Relaxed point defects in Be4SSe3 (P63mc)

Each is one defect in a periodic cell, named by the atoms that it adds and removes. Nearby atoms may have rearranged, and its site needn't be the most stable one. Unless it was free, the lattice is the bulk crystal's, which may come from another functional.

One S vacancy (Be48S11Se36, charge +2), relaxed in r2SCAN:
95
Lattice="0 0 -11.8335 0 -12.4305 0 -10.7651 -6.2152 0" pbc="T T T"
Be -7.177 -8.285 -11.759
Be -3.588 -2.071 -11.758
Se -7.156 -14.538 -9.636
Se -8.987 -11.357 -9.634
Se -5.368 -11.384 -9.618
Se -1.84 -11.396 -9.632
S -7.176 -8.286 -9.627
Se -3.612 -8.327 -9.634
Se -8.924 -5.179 -9.63
Se -5.4 -5.167 -9.616
Se -1.773 -5.138 -9.634
S -3.587 -2.071 -9.626
Se 0 -2.093 -9.616
Be -5.286 -13.497 -8.89
Be -7.151 -10.259 -8.886
Be -8.898 -7.322 -8.889
Be -5.479 -7.28 -8.888
Be -3.612 -4.044 -8.887
Be -1.866 -1.107 -8.887
Be -8.543 -13.22 -8.723
Be 0 -10.855 -8.726
Be -3.605 -10.37 -8.741
Be -10.761 -10.345 -8.743
Be -2.225 -7.002 -8.725
Be -7.16 -4.15 -8.742
Se -5.364 -13.474 -6.662
Se 0.001 -10.37 -6.651
Se -7.173 -10.34 -6.657
Se -8.958 -7.262 -6.66
Se -5.401 -7.259 -6.66
Se -3.592 -4.122 -6.658
Se -1.808 -1.048 -6.659
Se -8.96 -13.461 -6.648
S -3.589 -10.36 -6.641
Se -1.803 -7.246 -6.65
S -7.175 -4.145 -6.643
S 0 -4.142 -6.644
Be -7.144 -14.584 -5.919
Be -5.328 -11.363 -5.929
Be -1.88 -11.38 -5.917
Be -9.027 -11.325 -5.917
Be -3.62 -8.368 -5.918
Be 0 -8.286 -5.893
Be -8.885 -5.164 -5.917
Be -5.437 -5.148 -5.928
Be -1.74 -5.109 -5.919
Be -0.001 -2.135 -5.928
Be -3.589 -14.499 -5.822
Be -7.179 -8.285 -5.825
S -10.764 -14.501 -3.748
Se -7.165 -14.522 -3.701
S -3.589 -14.501 -3.702
Se -8.98 -11.372 -3.699
Se -5.373 -11.386 -3.701
Se -1.818 -11.395 -3.699
S -7.177 -8.286 -3.705
Se -3.601 -8.307 -3.7
Se -8.946 -5.18 -3.699
Se -5.392 -5.172 -3.701
Se -1.784 -5.157 -3.701
Se 0 -2.083 -3.701
Be -9.005 -13.487 -3.039
Be -5.313 -13.497 -2.987
Be -7.168 -10.281 -2.984
Be 0.001 -10.319 -3.042
Be -8.909 -7.298 -2.985
Be -5.452 -7.283 -2.987
Be -1.758 -7.272 -3.041
Be -3.596 -4.067 -2.984
Be -1.856 -1.083 -2.985
Be -3.596 -10.365 -2.878
Be -7.168 -4.149 -2.878
Be 0 -4.135 -2.88
Se -8.947 -13.453 -0.764
Se 0.001 -10.387 -0.767
Se -1.818 -7.239 -0.766
Se -5.365 -13.474 -0.749
S -3.594 -10.364 -0.741
Se -7.174 -10.342 -0.745
Se -8.958 -7.261 -0.747
Se -5.398 -7.259 -0.749
S -7.171 -4.148 -0.741
Se -3.592 -4.127 -0.746
S -0.001 -4.136 -0.743
Se -1.807 -1.046 -0.747
Be 0 -8.286 -0.568
Be -7.151 -14.585 -0.055
Be -1.877 -11.373 -0.052
Be -9.032 -11.33 -0.053
Be -3.613 -8.37 -0.054
Be -8.887 -5.158 -0.051
Be -1.735 -5.116 -0.054
Be -5.331 -11.365 -0.027
Be -5.435 -5.149 -0.025
Be 0 -2.131 -0.025

One S vacancy (Be48S11Se36, charge -2), loosely relaxed in r2SCAN:
95
Lattice="0 0 -11.8335 0 -12.4305 0 -10.7651 -6.2152 0" pbc="T T T"
Be -7.224 -14.552 -11.822
Be -9.04 -11.377 -11.83
Be -3.624 -8.365 -11.802
Be -7.187 -8.275 -11.759
Be -1.735 -5.17 -11.798
Be -3.61 -2.097 -11.756
Be -0.138 -8.475 -11.16
Se -1.911 -11.438 -9.654
Se -9.04 -17.517 -9.643
Se -7.284 -14.463 -9.592
Se -5.418 -11.393 -9.625
Se -8.954 -11.254 -9.613
Se -3.653 -8.31 -9.632
S -7.218 -8.212 -9.635
Se -1.751 -5.215 -9.616
Se -5.43 -5.147 -9.627
S -3.637 -2.101 -9.63
Se -0.034 -2.05 -9.633
Be -0.21 -10.074 -9.213
Be -0.516 -7.727 -9.006
Be -5.392 -13.513 -8.916
Be -1.913 -13.516 -8.929
Be -9.228 -13.32 -8.873
Be -7.178 -10.211 -8.918
Be -5.445 -7.291 -8.948
Be -8.966 -7.212 -8.933
Be -3.551 -4.123 -8.944
Be -7.226 -16.525 -8.817
Be -3.649 -10.324 -8.846
Be -0.032 -4.127 -8.83
Se -0.002 -10.286 -6.778
Se -1.652 -7.317 -6.801
S -7.177 -16.554 -6.666
Se -5.358 -13.474 -6.663
Se -1.803 -13.467 -6.678
S -10.748 -10.355 -6.665
S -3.586 -10.354 -6.682
Se -7.165 -10.319 -6.66
Se -5.367 -7.25 -6.679
Se -8.958 -7.236 -6.682
Se -3.561 -4.15 -6.676
Se -8.938 -13.442 -6.608
Be -8.942 -17.536 -5.993
Be -5.309 -11.346 -5.953
Be -1.827 -11.322 -5.995
Be -10.762 -8.358 -5.963
Be -3.498 -8.336 -6.012
Be -1.69 -5.222 -6.001
Be -5.436 -5.14 -5.967
Be -7.168 -14.546 -5.918
Be -9.013 -11.352 -5.918
Be -7.156 -8.26 -5.852
Be -3.575 -2.085 -5.854
Be -10.729 -14.489 -5.803
Se -8.972 -17.59 -3.721
S -10.752 -14.511 -3.664
Se -7.184 -14.512 -3.665
Se -8.982 -11.395 -3.665
Se -5.368 -11.386 -3.71
Se -1.798 -11.381 -3.727
S -7.174 -8.281 -3.716
Se -3.557 -8.292 -3.72
Se -5.399 -5.167 -3.717
Se -1.77 -5.213 -3.71
S -3.589 -2.083 -3.716
Se -0.002 -2.095 -3.717
Be -5.322 -13.508 -2.973
Be -7.178 -10.286 -2.977
Be -8.915 -7.28 -3.001
Be -5.428 -7.287 -2.999
Be -3.575 -4.095 -2.991
Be -1.858 -1.072 -3.004
Be -7.182 -16.575 -2.868
Be -9.049 -13.517 -2.872
Be -3.584 -10.352 -2.889
Be -0.004 -10.283 -2.942
Be -1.702 -7.319 -2.884
Be -0.007 -4.155 -2.863
S -3.609 -10.368 -0.767
Se -8.973 -7.265 -0.765
Se -5.409 -7.256 -0.769
Se -3.592 -4.153 -0.756
Se -1.831 -1.07 -0.771
S -7.195 -16.572 -0.743
Se -5.389 -13.483 -0.739
Se -0.028 -10.36 -0.703
Se -7.185 -10.344 -0.747
S -0.011 -4.152 -0.742
Se -9.064 -13.518 -0.62
Se -1.757 -7.319 -0.62
Be -8.936 -17.58 -0.029
Be -5.332 -11.36 -0.025
Be -1.89 -11.389 -0.038
Be -5.461 -5.145 -0.027
Be -0.019 -2.151 -0.032

One S vacancy (Be48S11Se36, charge +1, atomic moments summing to 0.3 μB), relaxed in r2SCAN:
95
Lattice="0 0 -11.8335 0 -12.4305 0 -10.7651 -6.2152 0" pbc="T T T"
Be -3.59 -14.502 -11.755
Be -7.175 -8.285 -11.755
Se -8.946 -17.594 -9.629
Se -7.181 -14.531 -9.631
S -3.592 -14.502 -9.624
Se -8.994 -11.382 -9.63
Se -5.373 -11.385 -9.616
Se -1.818 -11.379 -9.628
S -7.174 -8.285 -9.624
Se -3.583 -8.317 -9.628
Se -5.394 -5.17 -9.614
Se -1.769 -5.167 -9.628
Se 0 -2.087 -9.615
Be -5.314 -13.5 -8.897
Be -7.17 -10.276 -8.896
Be -8.907 -7.297 -8.895
Be -5.451 -7.286 -8.899
Be -3.594 -4.061 -8.897
Be -1.86 -1.082 -8.896
Be -8.83 -13.385 -8.825
Be 0.001 -10.521 -8.827
Be -10.763 -10.352 -8.769
Be -3.597 -10.366 -8.769
Be -1.935 -7.17 -8.825
Be -7.168 -4.149 -8.769
Se -8.981 -13.473 -6.663
Se -5.369 -13.474 -6.665
S -3.591 -10.361 -6.654
Se -7.175 -10.342 -6.663
Se 0 -10.346 -6.666
Se -8.958 -7.26 -6.664
Se -5.395 -7.259 -6.667
Se -1.784 -7.257 -6.664
S -7.174 -4.146 -6.653
Se -3.59 -4.127 -6.665
S 0 -4.14 -6.654
Se -1.807 -1.044 -6.664
Be -7.164 -14.577 -5.937
Be -5.327 -11.362 -5.935
Be -1.865 -11.367 -5.936
Be -9.029 -11.344 -5.937
Be -3.602 -8.362 -5.937
Be -0.001 -8.286 -5.851
Be -8.9 -5.152 -5.936
Be -5.438 -5.147 -5.934
Be -1.737 -5.128 -5.937
Be 0 -2.135 -5.935
Be -3.589 -14.501 -5.833
Be -7.176 -8.285 -5.833
Se -7.175 -14.519 -3.705
S -3.589 -14.501 -3.705
Se -8.984 -11.383 -3.707
Se -5.371 -11.386 -3.7
Se -1.811 -11.388 -3.705
S -7.177 -8.287 -3.705
Se -3.59 -8.304 -3.705
S 0.001 -8.286 -3.717
Se -8.955 -5.173 -3.704
Se -5.393 -5.171 -3.7
Se -1.78 -5.168 -3.706
Se 0 -2.086 -3.7
Be -9.021 -13.495 -3.005
Be -5.319 -13.501 -2.988
Be -7.175 -10.286 -2.985
Be 0 -10.301 -3.007
Be -8.909 -7.29 -2.986
Be -5.446 -7.287 -2.989
Be -1.743 -7.281 -3.005
Be -3.589 -4.07 -2.987
Be -1.856 -1.075 -2.986
Be -3.591 -10.361 -2.878
Be -7.173 -4.146 -2.879
Be 0.001 -4.142 -2.879
Se -5.395 -7.259 -0.75
Se -8.97 -13.467 -0.742
Se -5.37 -13.474 -0.749
S -3.592 -10.362 -0.744
Se 0 -10.361 -0.744
Se -7.175 -10.343 -0.746
Se -8.958 -7.26 -0.747
Se -1.795 -7.251 -0.742
S -7.172 -4.148 -0.744
Se -3.589 -4.129 -0.748
S 0 -4.138 -0.744
Se -1.807 -1.045 -0.747
Be 0 -8.287 -0.216
Be -7.164 -14.582 -0.038
Be -5.327 -11.362 -0.022
Be -1.869 -11.366 -0.036
Be -9.033 -11.342 -0.038
Be -3.602 -8.366 -0.037
Be -8.896 -5.151 -0.037
Be -5.437 -5.148 -0.021
Be -1.733 -5.127 -0.036
Be 0 -2.135 -0.022

One S vacancy (Be48S11Se36, charge -1, atomic moments summing to 0.5 μB), loosely relaxed in r2SCAN:
95
Lattice="0 0 -11.8335 0 -12.4305 0 -10.7651 -6.2152 0" pbc="T T T"
Be -7.225 -14.569 -11.82
Be -3.608 -8.372 -11.816
Be -7.184 -8.285 -11.754
Be -3.608 -2.091 -11.752
Be -0.102 -8.402 -11.436
Se -9.005 -17.529 -9.639
Se -7.295 -14.485 -9.589
Se -5.387 -11.393 -9.623
Se -1.843 -11.383 -9.646
Se -8.972 -11.328 -9.608
Se -3.541 -8.297 -9.623
S -7.182 -8.247 -9.627
Se -5.405 -5.162 -9.626
Se -1.709 -5.246 -9.625
S -3.613 -2.099 -9.623
Se -0.017 -2.059 -9.63
Be -0.093 -10.05 -9.122
Be -0.954 -7.449 -9.024
Be -5.381 -13.516 -8.907
Be -1.88 -13.489 -8.917
Be -7.172 -10.254 -8.909
Be -5.4 -7.299 -8.933
Be -8.937 -7.233 -8.918
Be -3.553 -4.129 -8.922
Be -7.2 -16.546 -8.804
Be -9.255 -13.407 -8.841
Be -3.61 -10.33 -8.831
Be -0.001 -4.12 -8.809
Se -0.001 -10.286 -6.762
S -7.172 -16.564 -6.66
Se -5.368 -13.479 -6.661
Se -1.803 -13.464 -6.674
S -10.752 -10.351 -6.661
S -3.589 -10.356 -6.678
Se -7.171 -10.332 -6.66
Se -5.373 -7.257 -6.678
Se -1.697 -7.29 -6.744
Se -8.956 -7.24 -6.675
Se -3.565 -4.146 -6.674
Se -8.971 -13.46 -6.617
Be -8.934 -17.541 -5.984
Be -1.834 -11.327 -5.988
Be -10.762 -8.35 -5.955
Be -3.533 -8.345 -5.99
Be -1.704 -5.19 -5.974
Be -5.434 -5.147 -5.956
Be -7.177 -14.56 -5.923
Be -9.024 -11.355 -5.922
Be -5.315 -11.354 -5.948
Be -10.753 -14.496 -5.8
Be -7.163 -8.271 -5.848
Be -3.579 -2.08 -5.85
Se -8.972 -17.594 -3.721
Se -7.191 -14.513 -3.671
Se -8.985 -11.397 -3.671
Se -5.37 -11.39 -3.706
Se -1.804 -11.387 -3.728
S -7.177 -8.284 -3.713
Se -3.573 -8.3 -3.72
S 0 -8.298 -3.673
Se -5.401 -5.17 -3.709
Se -1.775 -5.198 -3.707
S -3.594 -2.081 -3.712
Se -0.004 -2.091 -3.712
Be -5.328 -13.509 -2.971
Be -1.861 -13.504 -2.998
Be -7.178 -10.289 -2.978
Be -0.009 -10.292 -2.965
Be -8.915 -7.282 -2.996
Be -5.435 -7.291 -2.993
Be -3.581 -4.089 -2.989
Be -7.185 -16.577 -2.871
Be -9.06 -13.518 -2.905
Be -3.586 -10.358 -2.886
Be -1.722 -7.31 -2.936
Be -0.005 -4.151 -2.871
S -3.606 -10.369 -0.759
Se -8.969 -7.262 -0.756
Se -5.402 -7.267 -0.755
Se -1.828 -1.062 -0.759
S -7.188 -16.575 -0.742
Se -5.398 -13.489 -0.732
Se -7.189 -10.354 -0.743
Se -0.024 -10.362 -0.727
Se -1.772 -7.302 -0.685
Se -3.587 -4.15 -0.749
S -0.006 -4.149 -0.745
Se -9.071 -13.519 -0.639
Be -8.925 -17.577 -0.029
Be -9.044 -11.374 -0.002
Be -5.332 -11.366 -0.024
Be -1.882 -11.38 -0.034
Be -5.452 -5.151 -0.027
Be -1.726 -5.169 -0.003
Be -0.013 -2.145 -0.032

One S vacancy (Be48S11Se36, charge -3, atomic moments summing to 0.5 μB), loosely relaxed in r2SCAN:
95
Lattice="0 0 -11.8335 0 -12.4305 0 -10.7651 -6.2152 0" pbc="T T T"
Be -7.242 -14.549 -11.815
Be -9.057 -11.398 -11.801
Be -3.619 -8.356 -11.798
Be -1.746 -5.164 -11.784
Be -3.62 -14.518 -11.74
Be -7.196 -8.28 -11.741
Be -0.148 -8.411 -11.587
Se -8.999 -17.548 -9.638
Se -7.22 -14.466 -9.586
S -3.615 -14.505 -9.621
Se -5.396 -11.378 -9.609
Se -1.862 -11.409 -9.64
Se -8.951 -11.303 -9.584
Se -3.605 -8.288 -9.631
S -7.195 -8.22 -9.623
Se -1.769 -5.184 -9.615
Se -5.412 -5.145 -9.616
Se -0.014 -2.056 -9.619
Be -0.033 -8.06 -9.532
Be -0.088 -10.11 -9.13
Be -5.358 -13.501 -8.913
Be -1.889 -13.493 -8.927
Be -7.187 -10.22 -8.916
Be -5.409 -7.296 -8.943
Be -8.941 -7.226 -8.926
Be -3.532 -4.095 -8.942
Be -7.208 -16.527 -8.812
Be -9.114 -13.406 -8.801
Be -3.613 -10.298 -8.838
Be -0.036 -4.151 -8.821
S -7.191 -16.55 -6.66
Se -5.368 -13.462 -6.655
Se -1.814 -13.468 -6.672
Se -7.176 -10.315 -6.654
S -3.595 -10.343 -6.671
Se -0.011 -10.319 -6.691
Se -1.753 -7.265 -6.675
Se -8.967 -7.242 -6.672
Se -5.389 -7.243 -6.67
Se -3.584 -4.129 -6.666
S -0.003 -4.14 -6.652
Se -8.957 -13.437 -6.572
Be -8.957 -17.542 -5.967
Be -1.838 -11.327 -5.974
Be -3.52 -8.311 -5.962
Be -5.452 -5.129 -5.966
Be -0.01 -2.148 -5.958
Be -7.187 -14.537 -5.915
Be -9.029 -11.349 -5.911
Be -5.315 -11.334 -5.949
Be -1.73 -5.216 -5.947
Be -7.169 -8.258 -5.846
Be -0.029 -8.26 -5.826
Be -3.591 -2.076 -5.847
Se -8.967 -17.599 -3.713
Se -7.183 -14.52 -3.671
S -3.605 -14.504 -3.702
Se -8.999 -11.376 -3.664
Se -5.387 -11.386 -3.696
Se -1.831 -11.388 -3.72
S -7.192 -8.28 -3.702
Se -3.609 -8.306 -3.702
S -0.01 -8.292 -3.674
Se -5.41 -5.167 -3.708
Se -1.791 -5.169 -3.685
Se -0.015 -2.086 -3.703
Be -5.337 -13.504 -2.961
Be -1.873 -13.497 -2.987
Be -7.195 -10.285 -2.961
Be -0.02 -10.296 -2.985
Be -8.926 -7.279 -2.984
Be -5.45 -7.287 -2.977
Be -3.594 -4.082 -2.97
Be -7.188 -16.576 -2.857
Be -9.051 -13.511 -2.921
Be -3.604 -10.355 -2.865
Be -1.755 -7.295 -2.949
Be -0.019 -4.145 -2.841
Se -0.036 -10.391 -0.782
Se -1.839 -1.067 -0.753
S -7.203 -16.567 -0.732
Se -9.057 -13.509 -0.701
Se -5.402 -13.474 -0.727
Se -7.199 -10.35 -0.729
S -3.615 -10.367 -0.748
Se -8.983 -7.266 -0.748
Se -5.428 -7.253 -0.749
Se -1.821 -7.276 -0.744
S -0.014 -4.151 -0.723
Se -3.611 -4.14 -0.741
Be -8.947 -17.571 -0.024
Be -5.337 -11.353 -0.004
Be -1.884 -11.376 -0.02
Be -5.47 -5.14 -0.008
Be -0.025 -2.154 -0.011

One Se vacancy (Be48S12Se35, charge +2), relaxed in r2SCAN:
95
Lattice="0 0 -11.8335 0 -12.4305 0 -10.7651 -6.2152 0" pbc="T T T"
Be -10.758 -14.506 -11.752
Be -3.585 -14.476 -11.777
Be -7.199 -8.304 -11.777
Se -7.133 -14.535 -9.633
S -3.577 -14.468 -9.633
Se -8.99 -11.404 -9.625
Se -5.365 -11.392 -9.613
Se -1.797 -11.374 -9.625
Se -10.759 -8.304 -9.614
S -7.201 -8.314 -9.633
Se -3.583 -8.285 -9.637
S 0.001 -8.289 -9.618
Se -8.919 -5.203 -9.632
Se -1.795 -5.187 -9.633
Be -9.041 -13.499 -8.895
Be -5.309 -13.487 -8.857
Be -1.819 -13.463 -8.889
Be -7.194 -10.34 -8.89
Be -0.007 -10.286 -8.895
Be -8.919 -7.309 -8.858
Be -1.72 -7.296 -8.858
Be -10.744 -10.361 -8.78
Be -3.578 -10.378 -8.78
Be -5.461 -7.786 -8.751
Be -3.167 -3.808 -8.75
Be -7.564 -16.351 -8.621
Se -8.986 -13.472 -6.666
Se -1.802 -13.469 -6.66
Se -7.178 -10.351 -6.662
S -3.588 -10.36 -6.66
Se -0.003 -10.344 -6.667
Se -8.96 -7.264 -6.65
Se -5.401 -7.273 -6.672
Se -1.78 -7.26 -6.651
Se -3.581 -4.118 -6.671
S -0.001 -4.145 -6.66
S -7.204 -16.559 -6.639
Se -5.368 -13.471 -6.649
Be -5.45 -5.142 -6.001
Be -8.949 -17.592 -5.919
Be -7.181 -14.531 -5.92
Be -9.034 -11.36 -5.934
Be -5.322 -11.353 -5.929
Be -1.855 -11.356 -5.934
Be -3.568 -8.371 -5.928
Be -1.713 -5.155 -5.928
Be -0.005 -2.145 -5.931
Be -10.759 -14.505 -5.825
Be -3.585 -14.473 -5.819
Be -7.199 -8.304 -5.818
S -10.763 -14.503 -3.704
Se -7.178 -14.504 -3.703
S -3.586 -14.494 -3.704
Se -8.988 -11.388 -3.704
Se -5.367 -11.383 -3.7
Se -1.808 -11.384 -3.704
S -7.183 -8.294 -3.704
Se -3.585 -8.307 -3.704
Se -8.971 -5.179 -3.703
Se -5.396 -5.172 -3.739
Se -1.777 -5.175 -3.703
Se -0.003 -2.091 -3.702
Be -9.039 -13.498 -2.984
Be -5.319 -13.494 -2.988
Be -7.179 -10.301 -2.987
Be -0.008 -10.286 -2.984
Be -8.917 -7.295 -2.989
Be -5.446 -7.314 -3.02
Be -1.728 -7.292 -2.99
Be -3.568 -4.059 -3.022
Be -1.847 -1.066 -2.987
Be -7.203 -16.561 -2.931
Be -10.76 -10.359 -2.875
Be -3.586 -10.366 -2.875
S -7.198 -16.565 -0.773
Se -10.76 -16.559 -0.744
Se -8.982 -13.479 -0.745
Se -5.366 -13.468 -0.744
Se -7.174 -10.352 -0.747
S -3.585 -10.361 -0.742
Se -8.962 -7.267 -0.745
Se -5.398 -7.28 -0.744
Se -1.776 -7.261 -0.745
Se -3.573 -4.119 -0.746
S 0.001 -4.146 -0.743
Se -1.801 -1.044 -0.747
Be -5.444 -5.145 -0.633
Be -7.169 -14.554 -0.055
Be -3.567 -8.367 -0.053
Be -8.924 -5.162 -0.054
Be -9.03 -11.365 -0.033
Be -5.32 -11.354 -0.023
Be -1.848 -11.359 -0.032
Be -1.715 -5.157 -0.049
Be -0.005 -2.147 -0.024

One Se vacancy (Be48S12Se35, charge -2), loosely relaxed in r2SCAN:
95
Lattice="0 0 -11.8335 0 -12.4305 0 -10.7651 -6.2152 0" pbc="T T T"
Be -7.163 -14.626 -11.819
Be -7.222 -8.327 -11.775
Be -0.014 -8.301 -11.753
Be -8.955 -5.173 -11.805
Be -1.796 -5.138 -11.799
Be -3.601 -2.102 -11.705
Be -5.65 -5.394 -11.363
S -7.24 -8.282 -9.672
Se -3.666 -8.192 -9.656
Se -7.073 -14.654 -9.624
S -3.549 -14.405 -9.597
Se -9.006 -11.436 -9.618
Se -5.402 -11.356 -9.635
Se -1.84 -11.312 -9.626
S -0.009 -8.279 -9.629
Se -8.978 -5.185 -9.634
Se -1.906 -5.128 -9.573
Se -0.032 -2.101 -9.622
Be -5.606 -6.87 -9.35
Be -5.964 -4.389 -9.073
Be -8.954 -7.253 -8.959
Be -10.74 -16.519 -8.941
Be -8.966 -13.599 -8.933
Be -5.318 -13.501 -8.927
Be -1.85 -13.441 -8.908
Be -7.21 -10.261 -8.931
Be -1.765 -7.241 -8.927
Be -3.647 -10.271 -8.823
Be -0.069 -4.171 -8.802
Be -3.884 -3.933 -8.792
Se -5.4 -7.165 -6.798
Se -10.734 -16.553 -6.677
Se -8.944 -13.496 -6.675
Se -5.35 -13.468 -6.661
Se -1.797 -13.448 -6.653
S -10.753 -10.361 -6.657
Se -7.168 -10.324 -6.682
S -3.591 -10.325 -6.682
Se -8.96 -7.249 -6.687
Se -1.768 -7.239 -6.666
S -7.071 -4.177 -6.722
Se -3.536 -4.093 -6.571
Be -7.13 -14.649 -5.973
Be -9.013 -11.367 -5.963
Be -5.318 -11.353 -5.966
Be -1.836 -11.33 -5.963
Be -10.753 -8.345 -5.953
Be -3.627 -8.296 -6.011
Be -8.817 -5.119 -5.996
Be -10.75 -14.501 -5.859
Be -7.142 -8.23 -5.907
Be -5.41 -5.118 -5.911
Be -1.721 -5.12 -5.903
Be -3.569 -2.06 -5.792
Se -7.166 -14.557 -3.692
Se -8.99 -11.402 -3.712
Se -5.372 -11.392 -3.717
Se -1.812 -11.386 -3.715
S -7.174 -8.286 -3.744
Se -3.602 -8.294 -3.735
S 0 -8.289 -3.715
Se -8.939 -5.17 -3.714
Se -5.388 -5.185 -3.658
Se -1.793 -5.173 -3.651
Se -0.006 -2.097 -3.707
S -3.589 -2.084 -3.649
Be -10.758 -16.512 -2.997
Be -9.017 -13.528 -2.984
Be -5.327 -13.512 -2.967
Be -7.183 -10.29 -3.01
Be -8.912 -7.288 -3.006
Be -5.453 -7.291 -2.976
Be -1.738 -7.293 -2.977
Be -1.858 -1.074 -2.966
Be -3.596 -10.352 -2.893
Be -0.005 -4.157 -2.853
Be -3.62 -4.1 -2.859
Be -7.157 -4.187 -2.793
Se -7.21 -10.382 -0.772
S -3.604 -10.374 -0.76
Se -0.019 -10.355 -0.766
Se -8.986 -7.28 -0.778
Se -8.98 -13.513 -0.745
Se -5.376 -13.491 -0.741
Se -5.427 -7.315 -0.747
Se -1.795 -7.264 -0.743
S -7.18 -4.22 -0.656
S -0.027 -4.168 -0.724
Se -1.823 -1.06 -0.734
Se -3.69 -4.192 -0.6
Be -9.056 -11.398 -0.018
Be -5.345 -11.372 -0.034
Be -1.867 -11.361 -0.026
Be -3.607 -8.369 -0.033
Be -0.012 -2.157 -0.021

One Se vacancy (Be48S12Se35, charge +1, atomic moments summing to 0.3 μB), relaxed in r2SCAN:
95
Lattice="0 0 -11.8335 0 -12.4305 0 -10.7651 -6.2152 0" pbc="T T T"
Be -10.757 -14.506 -11.751
Be -3.593 -14.483 -11.76
Be -7.195 -8.294 -11.76
Se -7.137 -14.556 -9.626
S -10.761 -14.505 -9.62
S -3.593 -14.492 -9.627
Se -8.996 -11.401 -9.621
Se -5.367 -11.384 -9.619
Se -1.796 -11.374 -9.622
S -7.188 -8.291 -9.627
Se -3.601 -8.271 -9.628
Se -8.903 -5.19 -9.626
Se -1.818 -5.179 -9.627
Se -0.003 -2.092 -9.62
Be -10.745 -16.506 -8.9
Be -9.022 -13.515 -8.902
Be -5.319 -13.493 -8.883
Be -1.843 -13.484 -8.897
Be -7.185 -10.309 -8.896
Be -8.919 -7.298 -8.885
Be -1.729 -7.291 -8.882
Be -3.587 -10.355 -8.786
Be -5.469 -7.477 -8.837
Be -0.008 -4.148 -8.786
Be -3.441 -3.959 -8.838
Be -7.25 -16.533 -8.732
Se -10.761 -16.562 -6.667
Se -8.981 -13.476 -6.669
Se -5.369 -13.471 -6.659
S -3.587 -10.356 -6.661
Se -7.178 -10.345 -6.663
Se -8.961 -7.263 -6.661
Se -5.398 -7.255 -6.677
Se -1.779 -7.26 -6.659
S -7.176 -4.145 -6.662
Se -3.596 -4.13 -6.676
S -0.004 -4.147 -6.661
Se -1.808 -1.043 -6.664
Be -5.447 -5.143 -5.963
Be -7.176 -14.559 -5.939
Be -9.032 -11.362 -5.939
Be -5.323 -11.354 -5.939
Be -1.852 -11.358 -5.939
Be -3.58 -8.36 -5.941
Be -8.921 -5.153 -5.939
Be -1.729 -5.149 -5.94
Be -0.005 -2.144 -5.939
Be -10.759 -14.505 -5.834
Be -3.59 -14.491 -5.833
Be -7.187 -8.291 -5.833
Se -7.175 -14.516 -3.706
Se -8.986 -11.388 -3.702
Se -5.369 -11.384 -3.704
Se -1.807 -11.385 -3.702
S -7.177 -8.288 -3.707
Se -3.591 -8.302 -3.706
S 0.001 -8.288 -3.706
Se -8.959 -5.174 -3.706
Se -5.394 -5.173 -3.717
Se -1.784 -5.172 -3.704
S -3.588 -2.072 -3.707
Se -0.002 -2.09 -3.704
Be -9.032 -13.503 -2.987
Be -5.32 -13.499 -2.992
Be -7.178 -10.293 -2.987
Be 0 -10.289 -2.986
Be -8.914 -7.292 -2.992
Be -5.445 -7.296 -2.997
Be -1.732 -7.29 -2.991
Be -3.583 -4.069 -2.997
Be -1.852 -1.07 -2.988
Be -7.184 -16.571 -2.901
Be -3.588 -10.361 -2.876
Be 0 -4.146 -2.876
Se -5.368 -13.47 -0.751
Se -8.961 -7.265 -0.751
Se -10.757 -16.563 -0.745
S -7.183 -16.572 -0.748
Se -8.978 -13.479 -0.747
S -3.586 -10.356 -0.742
Se -7.177 -10.345 -0.747
Se -5.398 -7.264 -0.727
Se -1.776 -7.263 -0.749
Se -3.587 -4.126 -0.728
S -0.004 -4.148 -0.742
Se -1.808 -1.045 -0.747
Be -5.446 -5.143 -0.329
Be -7.166 -14.56 -0.033
Be -9.032 -11.364 -0.027
Be -5.322 -11.354 -0.025
Be -1.849 -11.358 -0.027
Be -3.573 -8.359 -0.034
Be -8.915 -5.162 -0.033
Be -1.726 -5.158 -0.033
Be -0.005 -2.145 -0.026
